Relaxed surfaces of BaMgSb2 (Pnma)

Miller indices refer to the conventional cell with roughly a = 23.3 Å, b = 4.6 Å, c = 4.8 Å. A slab's termination, or an adsorbate's site, needn't be the most stable one. Unless it was free, the lattice is the bulk crystal's, which may come from another functional.

A (401) slab (12 Ba, 12 Mg and 24 Sb atoms), relaxed in r2SCAN+rVV10 with the first 16 atoms held:
48
Lattice="4.6218 0 0 0 30.6606 0 0 0 24.936" pbc="T T F"
Sb 1.361 3.92 11.578
Mg 1.312 11.56 11.559
Sb 0.95 19.25 11.578
Mg 0.999 26.89 11.559
Ba 1.007 0.321 11.75
Ba 1.304 15.652 11.75
Sb 1.312 8.804 12.352
Sb 0.999 24.135 12.352
Sb 3.623 12.953 12.584
Sb 3.31 28.283 12.584
Ba 3.615 6.106 13.186
Ba 3.318 21.436 13.186
Sb 3.261 2.507 13.358
Mg 3.623 10.198 13.377
Sb 3.672 17.837 13.358
Mg 3.31 25.528 13.377
Mg 1.261 14.26 7.997
Mg 1.05 29.59 7.997
Sb 1.227 6.414 8.055
Sb 1.084 21.744 8.055
Ba 1.101 2.973 8.219
Ba 1.21 18.303 8.219
Sb 3.367 0.346 8.699
Sb 1.278 11.553 8.673
Sb 3.566 15.677 8.699
Sb 1.033 26.883 8.673
Ba 3.573 8.916 9.484
Ba 3.359 24.246 9.484
Sb 3.441 5.35 9.6
Sb 3.492 20.68 9.6
Mg 3.591 12.896 9.667
Mg 3.342 28.226 9.667
Sb 1.181 1.077 15.336
Mg 1.28 8.862 15.269
Sb 1.13 16.407 15.336
Mg 1.031 24.192 15.269
Ba 1.263 12.841 15.452
Ba 1.048 28.171 15.452
Sb 1.255 6.081 16.237
Sb 1.056 21.411 16.237
Sb 3.589 10.204 16.263
Sb 3.344 25.535 16.263
Ba 3.521 3.454 16.717
Ba 3.412 18.784 16.717
Sb 3.395 0.013 16.881
Mg 3.572 7.497 16.939
Sb 3.538 15.343 16.881
Mg 3.361 22.828 16.939

A (401) slab (12 Ba, 12 Mg and 24 Sb atoms), relaxed in r2SCAN+rVV10 with the first 16 atoms held:
48
Lattice="4.543 0 0 0 30.8483 0 0 0 25.4277" pbc="T T F"
Sb 3.407 25.721 11.6
Mg 3.407 2.589 11.658
Sb 3.407 10.543 11.929
Mg 3.407 18.2 11.908
Ba 3.407 29.312 11.869
Ba 3.407 14.066 12.107
Sb 3.407 5.359 12.471
Sb 1.136 1.188 12.706
Sb 3.407 20.97 12.721
Sb 1.136 16.8 12.957
Ba 1.136 8.092 13.321
Mg 1.136 3.958 13.52
Sb 1.136 11.616 13.499
Ba 1.136 23.694 13.559
Mg 1.136 19.569 13.77
Sb 1.136 27.286 13.828
Mg 3.407 30.768 8.1
Sb 3.407 7.904 8.164
Sb 3.407 23.23 8.254
Ba 3.407 26.686 8.288
Mg 3.407 15.444 8.35
Ba 3.407 11.35 8.549
Sb 3.407 2.632 8.773
Sb 1.136 29.325 8.822
Sb 3.407 18.156 9.021
Sb 1.136 14.008 9.08
Ba 1.136 5.31 9.599
Mg 1.136 1.271 9.791
Sb 1.136 8.842 9.799
Ba 1.136 20.805 9.83
Sb 1.136 24.361 9.812
Mg 1.136 16.804 10.045
Mg 3.407 5.354 15.383
Ba 3.407 1.354 15.598
Sb 3.407 13.317 15.629
Mg 3.407 20.888 15.637
Sb 3.407 28.646 15.616
Ba 3.407 16.848 15.829
Sb 3.407 8.15 16.348
Sb 1.136 4.002 16.407
Sb 3.407 23.682 16.606
Sb 1.136 19.527 16.655
Ba 1.136 10.809 16.879
Mg 1.136 6.715 17.078
Ba 1.136 26.321 17.139
Sb 1.136 29.776 17.174
Sb 1.136 14.255 17.264
Mg 1.136 22.238 17.328

A (301) slab (12 Ba, 12 Mg and 24 Sb atoms), relaxed in r2SCAN+rVV10 with the first 20 atoms held:
48
Lattice="4.6218 0 0 0 28.2063 0 0 0 27.6926" pbc="T T F"
Sb 3.31 6.38 11.704
Sb 3.261 11.323 11.838
Sb 0.95 25.498 11.877
Sb 0.999 2.236 12.011
Ba 1.304 21.953 12.515
Mg 3.31 3.75 12.847
Mg 1.312 17.871 12.857
Ba 3.318 27.874 13.189
Sb 3.623 19.385 13.693
Sb 3.672 24.329 13.826
Sb 1.361 10.298 13.866
Sb 1.312 15.241 14
Ba 1.007 6.752 14.504
Mg 0.999 2.67 14.845
Mg 3.623 16.756 14.836
Ba 3.615 12.674 15.178
Sb 3.31 4.184 15.681
Sb 3.261 9.128 15.815
Sb 0.95 23.303 15.855
Sb 0.999 0.04 15.989
Sb 1.01 4.592 7.979
Sb 1.063 27.507 8.064
Ba 1.202 24.117 8.672
Mg 3.319 5.732 8.839
Mg 1.252 20.067 8.98
Ba 3.353 1.957 9.094
Sb 3.557 21.565 9.491
Sb 3.49 26.645 9.741
Sb 1.262 17.466 10.002
Sb 1.127 12.261 10.171
Ba 0.992 8.874 10.636
Mg 1.004 4.852 10.795
Mg 3.58 18.931 10.809
Ba 3.525 14.93 11.154
Ba 1.214 19.696 16.538
Mg 3.315 1.568 16.898
Mg 1.269 15.696 16.884
Ba 3.303 25.753 17.057
Sb 3.438 22.366 17.522
Sb 3.573 17.16 17.69
Sb 1.179 7.981 17.951
Sb 1.246 13.061 18.202
Ba 1.042 4.463 18.598
Mg 3.563 14.559 18.712
Mg 1.009 0.688 18.854
Ba 3.513 10.509 19.021
Sb 3.374 7.12 19.628
Sb 3.321 1.828 19.713
